Relaxed structures from a DFT study of interstitial H at the perfect screw dislocation in Si (Fd-3m)

They can include metastable forms and reference structures, such as a clean host or a free molecule. Learned potentials proposed many of the starting structures, and made any amorphous part.

The defect in the dipole's cell (HSi576, charge +1), relaxed in r2SCAN:
577
Lattice="20.3435 -18.8596 1.9249 19.8426 18.8596 -1.9245 0 0 15.3992" pbc="T T T"
Si 28.891 9.818 -0.958
Si 13.284 8.965 -0.687
Si 26.657 9.077 -0.731
Si 13.279 6.609 -0.624
Si 15.503 9.773 -0.55
Si 24.412 13.01 -0.574
Si 17.762 5.877 -0.459
Si 24.436 5.932 -0.53
Si 19.973 9.041 -0.491
Si 22.194 9.846 -0.534
Si 15.504 12.131 -0.518
Si 22.189 12.205 -0.483
Si 19.98 6.685 -0.448
Si 17.722 12.934 -0.443
Si 17.789 3.523 -0.318
Si 17.701 15.288 -0.312
Si 19.912 16.105 -0.291
Si 13.569 -0.452 0.05
Si 15.733 0.365 -0.027
Si 39.062 0.387 0.01
Si 19.852 18.457 -0.045
Si 5.598 0.441 0.081
Si 24.638 -3.511 0.4
Si 13.503 -2.811 0.36
Si 5.487 2.786 0.358
Si 34.527 3.473 0.383
Si 26.865 -2.715 0.54
Si 32.303 2.654 0.497
Si 11.318 -3.701 0.643
Si 7.718 3.509 0.608
Si 11.307 -6.02 0.717
Si 7.711 5.883 0.704
Si 29.143 -6.67 0.843
Si 30.019 6.671 0.841
Si 29.143 -9.035 0.921
Si 30.022 9.031 0.918
Si 9.055 -6.683 1.043
Si 9.925 9.016 0.973
Si 9.925 6.652 1.051
Si 31.356 -5.897 1.187
Si 27.746 3.66 1.235
Si 27.771 5.99 1.165
Si 12.161 9.76 1.192
Si 25.545 9.852 1.239
Si 31.348 -3.517 1.284
Si 14.409 5.844 1.347
Si 25.545 12.216 1.301
Si 6.763 -2.664 1.378
Si 12.203 2.678 1.351
Si 16.631 6.646 1.441
Si 23.321 6.71 1.406
Si 16.626 9.002 1.391
Si 23.317 9.068 1.374
Si 18.846 9.807 1.433
Si 14.38 12.913 1.394
Si 4.545 -3.486 1.5
Si 33.582 -2.802 1.532
Si 25.559 2.8 1.53
Si 14.424 3.487 1.494
Si 21.102 5.906 1.483
Si 18.839 12.162 1.476
Si 21.056 12.969 1.465
Si 10.285 -0.549 1.603
H 29.069 0.361 1.554
Si 18.913 2.736 1.64
Si 21.123 3.549 1.617
Si 21.029 15.322 1.605
Si 33.463 -0.458 1.807
Si 23.352 -0.384 1.924
Si 2.199 0.417 1.906
Si 12.404 0.354 1.884
Si 18.985 0.386 1.906
Si 25.523 0.449 1.851
Si 35.693 0.361 1.909
Si 16.779 -0.432 1.956
Si 6.677 -0.339 2.027
Si 19.159 -16.121 2.179
Si 21.37 -15.305 2.201
Si 21.277 -3.54 2.212
Si 16.83 -2.784 2.187
Si 21.348 -12.951 2.332
Si 19.087 -6.7 2.339
Si 14.618 -3.589 2.29
Si 23.49 -2.727 2.261
Si 35.655 2.704 2.261
Si 4.362 3.575 2.284
Si 16.883 -12.219 2.371
Si 23.567 -12.148 2.408
Si 16.875 -9.861 2.422
Si 23.565 -9.791 2.442
Si 19.097 -9.057 2.381
Si 14.631 -5.943 2.419
Si 21.307 -5.895 2.351
Si 14.659 -13.023 2.459
Si 25.788 -6.629 2.518
Si 10.154 -2.773 2.511
Si 12.415 -9.09 2.62
Si 25.785 -8.985 2.58
Si 12.416 -6.741 2.629
Si 28.033 -3.495 2.598
Si 31.172 3.488 2.555
Si 28.025 -5.866 2.709
Si 8.813 2.868 2.655
Si 31.156 5.854 2.692
Si 8.711 0.562 2.932
Si 28.893 9.829 2.898
Si 7.934 -5.865 3.034
Si 11.059 5.849 3.044
Si 32.509 -6.748 3.108
Si 28.918 2.921 3.101
Si 26.664 9.072 3.139
Si 7.946 -3.497 3.154
Si 30.239 -2.772 3.239
Si 28.754 0.622 3.232
Si 11.061 3.483 3.184
Si 13.283 6.634 3.231
Si 26.662 6.711 3.15
Si 13.278 8.996 3.166
Si 24.437 5.935 3.328
Si 15.504 9.78 3.299
Si 22.191 9.839 3.313
Si 15.498 12.137 3.33
Si 24.408 13 3.264
Si 34.712 -3.59 3.449
Si 17.755 5.87 3.388
Si 19.974 6.678 3.398
Si 19.97 9.035 3.356
Si 22.187 12.197 3.363
Si 17.717 12.941 3.407
Si 3.395 -2.718 3.482
Si 15.563 2.698 3.475
Si 17.778 3.514 3.527
Si 24.448 3.581 3.458
Si 17.695 15.297 3.54
Si 36.925 -2.785 3.552
Si 22.239 2.768 3.563
Si 19.906 16.108 3.563
Si 3.243 -0.378 3.82
Si 26.702 -0.367 3.782
Si 36.874 -0.431 3.781
Si 15.605 0.356 3.83
Si 22.29 0.418 3.831
Si 39.082 0.385 3.832
Si 19.835 18.458 3.826
Si 13.379 -0.459 3.931
Si 20.1 -0.404 3.857
Si 5.408 0.437 3.898
Si 32.506 0.365 3.865
Si 22.496 -16.093 4.1
Si 18.031 -15.345 4.136
Si 17.949 -3.57 4.127
Si 20.16 -2.755 4.107
Si 13.489 -2.803 4.208
Si 5.473 2.795 4.209
Si 18.007 -12.988 4.275
Si 24.688 -12.932 4.336
Si 20.227 -12.181 4.266
Si 20.219 -9.824 4.308
Si 15.754 -6.726 4.332
Si 22.433 -6.663 4.302
Si 17.972 -5.924 4.257
Si 24.624 -3.498 4.253
Si 30.427 -0.588 4.256
Si 34.526 3.49 4.25
Si 13.544 -12.239 4.432
Si 15.758 -9.082 4.363
Si 22.442 -9.021 4.352
Si 24.656 -5.859 4.4
Si 26.846 -2.693 4.388
Si 32.304 2.686 4.395
Si 26.911 -12.151 4.507
Si 13.54 -9.886 4.499
Si 26.91 -9.797 4.521
Si 11.258 -3.526 4.458
Si 7.658 3.684 4.495
Si 11.266 -5.9 4.553
Si 7.67 6.003 4.57
Si 29.148 -6.688 4.697
Si 30.021 6.656 4.687
Si 29.14 -9.047 4.768
Si 9.93 9.023 4.824
Si 30.021 9.02 4.763
Si 9.05 -6.667 4.901
Si 9.922 6.665 4.897
Si 31.401 -6.028 5.02
Si 27.801 5.905 5.039
Si 31.415 -3.708 5.102
Si 12.16 9.771 5.069
Si 25.531 9.871 5.084
Si 6.773 -2.696 5.198
Si 12.213 2.649 5.228
Si 27.797 3.534 5.151
Si 14.408 5.832 5.194
Si 16.626 9 5.238
Si 23.312 9.069 5.224
Si 25.531 12.226 5.152
Si 4.551 -3.502 5.337
Si 14.432 3.469 5.347
Si 21.094 5.909 5.332
Si 16.63 6.641 5.29
Si 23.312 6.712 5.257
Si 18.848 9.806 5.28
Si 18.843 12.163 5.321
Si 14.385 12.911 5.253
Si 21.063 12.973 5.312
Si 33.599 -2.811 5.381
Si 25.569 2.791 5.385
Si 21.04 15.329 5.45
Si 8.691 0.532 5.452
Si 18.904 2.737 5.485
Si 21.114 3.554 5.464
Si 33.675 -0.452 5.694
Si 6.572 -0.372 5.732
Si 18.968 0.386 5.731
Si 25.635 0.451 5.709
Si 16.778 -0.434 5.758
Si 23.428 -0.379 5.776
Si 2.198 0.415 5.803
Si 35.839 0.363 5.769
Si 12.3 0.324 5.877
Si 19.166 -16.125 6.022
Si 21.378 -15.314 6.046
Si 16.823 -2.784 6.027
Si 14.613 -3.594 6.135
Si 21.28 -3.534 6.067
Si 23.495 -2.721 6.123
Si 35.681 2.703 6.105
Si 4.359 3.573 6.14
Si 21.353 -12.959 6.18
Si 16.885 -12.211 6.224
Si 19.099 -9.052 6.234
Si 19.09 -6.696 6.193
Si 21.309 -5.89 6.204
Si 14.664 -13.013 6.323
Si 23.573 -12.157 6.258
Si 16.877 -9.854 6.275
Si 23.564 -9.801 6.291
Si 14.631 -5.948 6.26
Si 12.409 -9.088 6.443
Si 25.791 -9.021 6.424
Si 12.408 -6.73 6.431
Si 25.783 -6.66 6.363
Si 28.008 -3.516 6.426
Si 8.822 2.754 6.362
Si 31.126 3.485 6.434
Si 10.163 -2.882 6.504
Si 28.01 -5.881 6.553
Si 31.138 5.854 6.552
Si 30.388 -0.61 6.741
Si 28.89 9.819 6.742
Si 10.267 -0.577 6.781
Si 7.918 -5.861 6.892
Si 11.042 5.844 6.887
Si 32.508 -6.736 7.005
Si 7.916 -3.496 7.032
Si 30.26 -2.918 6.953
Si 11.03 3.477 7.006
Si 26.646 6.736 6.962
Si 13.286 8.962 7.012
Si 26.655 9.083 6.966
Si 28.92 2.757 7.076
Si 13.279 6.608 7.075
Si 15.504 9.771 7.149
Si 24.411 13.011 7.122
Si 17.761 5.878 7.24
Si 24.434 5.933 7.171
Si 19.972 9.042 7.208
Si 22.193 9.847 7.164
Si 15.506 12.129 7.181
Si 22.188 12.205 7.215
Si 34.715 -3.595 7.304
Si 3.414 -2.719 7.323
Si 15.579 2.707 7.334
Si 24.441 3.578 7.305
Si 19.979 6.685 7.25
Si 17.723 12.933 7.257
Si 36.924 -2.785 7.412
Si 22.231 2.769 7.406
Si 17.788 3.524 7.381
Si 17.704 15.287 7.388
Si 19.914 16.105 7.409
Si 32.421 0.325 7.576
Si 22.268 0.417 7.65
Si 13.569 -0.452 7.748
Si 3.372 -0.376 7.678
Si 20.067 -0.404 7.691
Si 26.66 -0.379 7.719
Si 36.886 -0.435 7.679
Si 15.733 0.365 7.671
Si 39.072 0.387 7.707
Si 19.855 18.456 7.655
Si 5.597 0.441 7.779
Si 22.49 -16.091 7.96
Si 18.046 -15.337 7.982
Si 17.938 -3.566 7.975
Si 20.148 -2.754 7.954
Si 28.777 0.534 7.992
Si 18.016 -12.984 8.122
Si 20.233 -12.179 8.112
Si 17.964 -5.921 8.107
Si 24.637 -3.51 8.102
Si 13.503 -2.81 8.059
Si 5.486 2.785 8.057
Si 34.532 3.474 8.086
Si 24.69 -12.931 8.195
Si 20.222 -9.824 8.156
Si 15.752 -9.081 8.214
Si 22.443 -9.022 8.2
Si 15.744 -6.724 8.183
Si 22.434 -6.666 8.151
Si 24.657 -5.868 8.246
Si 26.857 -2.703 8.248
Si 32.313 2.652 8.209
Si 13.528 -12.228 8.286
Si 13.524 -9.864 8.347
Si 11.318 -3.7 8.343
Si 7.718 3.507 8.308
Si 26.905 -12.133 8.406
Si 26.908 -9.782 8.399
Si 11.307 -6.019 8.417
Si 7.711 5.882 8.404
Si 29.146 -6.68 8.544
Si 30.015 6.676 8.541
Si 29.144 -9.042 8.621
Si 30.022 9.034 8.618
Si 9.055 -6.682 8.742
Si 9.926 9.012 8.674
Si 9.925 6.649 8.752
Si 31.366 -5.926 8.888
Si 27.748 3.69 8.938
Si 27.764 6.01 8.866
Si 12.163 9.751 8.895
Si 25.542 9.859 8.936
Si 31.368 -3.558 8.984
Si 14.409 5.845 9.048
Si 25.543 12.222 8.999
Si 6.763 -2.663 9.077
Si 12.204 2.678 9.051
Si 16.631 6.646 9.141
Si 23.318 6.713 9.105
Si 16.626 9.002 9.091
Si 23.316 9.07 9.073
Si 18.846 9.807 9.133
Si 14.383 12.908 9.095
Si 4.544 -3.486 9.198
Si 33.592 -2.809 9.231
Si 25.565 2.796 9.23
Si 14.424 3.487 9.194
Si 21.099 5.907 9.183
Si 18.839 12.162 9.177
Si 21.056 12.969 9.165
Si 10.286 -0.548 9.302
Si 18.91 2.737 9.34
Si 21.12 3.552 9.317
Si 21.029 15.322 9.305
Si 33.509 -0.463 9.507
Si 25.494 0.437 9.548
Si 23.33 -0.384 9.622
Si 2.2 0.416 9.606
Si 12.405 0.355 9.583
Si 18.978 0.387 9.608
Si 35.724 0.361 9.607
Si 16.774 -0.431 9.657
Si 6.676 -0.339 9.727
Si 19.163 -16.121 9.877
Si 21.373 -15.305 9.9
Si 21.273 -3.542 9.911
Si 16.829 -2.784 9.887
Si 21.349 -12.951 10.032
Si 19.086 -6.701 10.039
Si 14.617 -3.588 9.99
Si 23.483 -2.726 9.96
Si 35.665 2.704 9.959
Si 4.362 3.574 9.984
Si 16.885 -12.218 10.071
Si 23.567 -12.149 10.108
Si 16.875 -9.86 10.122
Si 23.565 -9.792 10.141
Si 19.097 -9.057 10.081
Si 14.631 -5.943 10.119
Si 21.305 -5.896 10.05
Si 14.661 -13.023 10.161
Si 25.789 -6.632 10.216
Si 10.154 -2.772 10.21
Si 31.158 3.491 10.246
Si 12.415 -9.088 10.32
Si 25.785 -8.987 10.279
Si 12.416 -6.739 10.329
Si 28.039 -3.503 10.286
Si 28.026 -5.871 10.405
Si 8.813 2.868 10.355
Si 31.155 5.856 10.389
Si 28.799 0.567 10.503
Si 8.71 0.562 10.631
Si 28.893 9.835 10.596
Si 7.934 -5.864 10.733
Si 11.059 5.849 10.746
Si 32.515 -6.761 10.812
Si 28.912 2.874 10.771
Si 26.653 6.733 10.842
Si 26.66 9.087 10.838
Si 7.946 -3.495 10.853
Si 30.255 -2.798 10.913
Si 11.061 3.482 10.884
Si 13.283 6.633 10.934
Si 13.278 8.995 10.871
Si 24.435 5.939 11.026
Si 15.504 9.78 11.001
Si 22.191 9.84 11.013
Si 15.499 12.136 11.033
Si 24.408 13 10.965
Si 34.717 -3.595 11.15
Si 24.447 3.584 11.149
Si 17.755 5.87 11.089
Si 19.974 6.679 11.098
Si 19.97 9.035 11.056
Si 22.187 12.197 11.063
Si 17.717 12.94 11.109
Si 3.395 -2.719 11.182
Si 15.563 2.699 11.176
Si 17.778 3.514 11.228
Si 17.694 15.296 11.243
Si 36.928 -2.787 11.253
Si 22.238 2.77 11.262
Si 19.906 16.108 11.265
Si 26.769 -0.344 11.414
Si 3.243 -0.378 11.521
Si 36.884 -0.434 11.485
Si 15.604 0.357 11.533
Si 22.279 0.42 11.528
Si 32.53 0.364 11.538
Si 39.088 0.385 11.536
Si 19.834 18.458 11.532
Si 13.379 -0.458 11.632
Si 20.092 -0.404 11.559
Si 5.407 0.437 11.599
Si 22.496 -16.094 11.8
Si 18.038 -15.343 11.836
Si 17.949 -3.57 11.827
Si 20.159 -2.755 11.806
Si 30.418 -0.565 11.755
Si 24.634 -3.491 11.944
Si 13.49 -2.802 11.909
Si 5.473 2.795 11.91
Si 34.531 3.493 11.944
Si 18.01 -12.986 11.974
Si 24.688 -12.932 12.035
Si 20.23 -12.179 11.966
Si 20.221 -9.822 12.008
Si 15.754 -6.725 12.031
Si 22.436 -6.66 12
Si 17.972 -5.924 11.957
Si 13.543 -12.238 12.13
Si 15.759 -9.081 12.063
Si 22.443 -9.018 12.051
Si 24.659 -5.853 12.096
Si 26.853 -2.669 12.062
Si 32.312 2.686 12.07
Si 26.911 -12.152 12.207
Si 13.54 -9.885 12.198
Si 26.91 -9.798 12.22
Si 11.258 -3.524 12.157
Si 7.658 3.685 12.195
Si 11.266 -5.898 12.253
Si 7.67 6.004 12.27
Si 29.148 -6.691 12.394
Si 30.021 6.664 12.379
Si 29.14 -9.048 12.468
Si 9.929 9.025 12.525
Si 30.021 9.025 12.46
Si 9.051 -6.663 12.6
Si 9.922 6.667 12.597
Si 31.401 -6.032 12.718
Si 27.797 5.92 12.718
Si 31.414 -3.715 12.791
Si 27.785 3.557 12.781
Si 12.158 9.776 12.772
Si 25.531 9.873 12.788
Si 6.773 -2.695 12.898
Si 12.213 2.649 12.929
Si 14.409 5.831 12.896
Si 16.626 9 12.94
Si 23.312 9.07 12.924
Si 25.532 12.227 12.855
Si 4.551 -3.502 13.038
Si 14.432 3.469 13.048
Si 21.095 5.909 13.033
Si 16.63 6.641 12.991
Si 23.312 6.713 12.956
Si 18.848 9.806 12.982
Si 18.843 12.163 13.022
Si 14.381 12.913 12.954
Si 21.063 12.972 13.013
Si 33.596 -2.815 13.077
Si 25.571 2.795 13.076
Si 8.691 0.532 13.152
Si 18.905 2.737 13.186
Si 21.115 3.554 13.164
Si 21.04 15.329 13.151
Si 25.661 0.448 13.339
Si 33.67 -0.454 13.383
Si 6.572 -0.372 13.432
Si 18.97 0.386 13.435
Si 16.779 -0.434 13.461
Si 23.443 -0.377 13.455
Si 2.198 0.415 13.506
Si 35.834 0.362 13.467
Si 12.3 0.324 13.578
Si 19.168 -16.125 13.723
Si 21.379 -15.314 13.747
Si 16.824 -2.784 13.728
Si 14.614 -3.593 13.835
Si 21.286 -3.532 13.764
Si 23.502 -2.719 13.814
Si 35.679 2.702 13.802
Si 4.359 3.574 13.84
Si 21.355 -12.958 13.88
Si 16.888 -12.209 13.923
Si 19.101 -9.05 13.933
Si 19.092 -6.694 13.892
Si 21.312 -5.888 13.902
Si 14.666 -13.01 14.019
Si 23.573 -12.156 13.958
Si 16.879 -9.852 13.974
Si 23.565 -9.799 13.99
Si 14.632 -5.947 13.96
Si 12.409 -9.084 14.141
Si 25.792 -9.019 14.122
Si 12.409 -6.728 14.13
Si 25.784 -6.657 14.059
Si 28.005 -3.509 14.102
Si 8.822 2.754 14.062
Si 31.145 3.5 14.108
Si 28.01 -5.875 14.246
Si 10.164 -2.882 14.204
Si 30.412 -0.61 14.238
Si 31.142 5.866 14.243
Si 10.266 -0.577 14.482
Si 7.918 -5.861 14.593
Si 30.25 -2.897 14.625
Si 11.042 5.845 14.587
Si 32.502 -6.727 14.71
Si 7.916 -3.496 14.733
Si 28.917 2.828 14.708
Si 11.029 3.478 14.706
Si 26.652 6.727 14.66
Si 34.708 -3.592 15.004
Si 3.415 -2.719 15.024
Si 15.58 2.706 15.034
Si 24.444 3.578 14.996
Si 36.918 -2.783 15.114
Si 22.235 2.768 15.104
Si 32.39 0.33 15.251
Si 22.293 0.416 15.342
Si 28.712 0.556 15.267
Si 3.373 -0.376 15.379
Si 20.084 -0.403 15.391
Si 26.619 -0.401 15.39
Si 36.872 -0.434 15.384
Si 22.49 -16.091 15.661
Si 18.045 -15.338 15.681
Si 17.942 -3.564 15.674
Si 20.154 -2.753 15.653
Si 18.015 -12.984 15.821
Si 20.233 -12.179 15.812
Si 22.435 -6.665 15.85
Si 17.966 -5.92 15.806
Si 24.69 -12.93 15.895
Si 20.223 -9.824 15.856
Si 15.754 -9.079 15.914
Si 22.444 -9.021 15.899
Si 15.746 -6.722 15.883
Si 24.659 -5.868 15.943
Si 13.532 -12.223 15.982
Si 13.526 -9.86 16.045
Si 26.905 -12.13 16.106
Si 26.908 -9.779 16.098
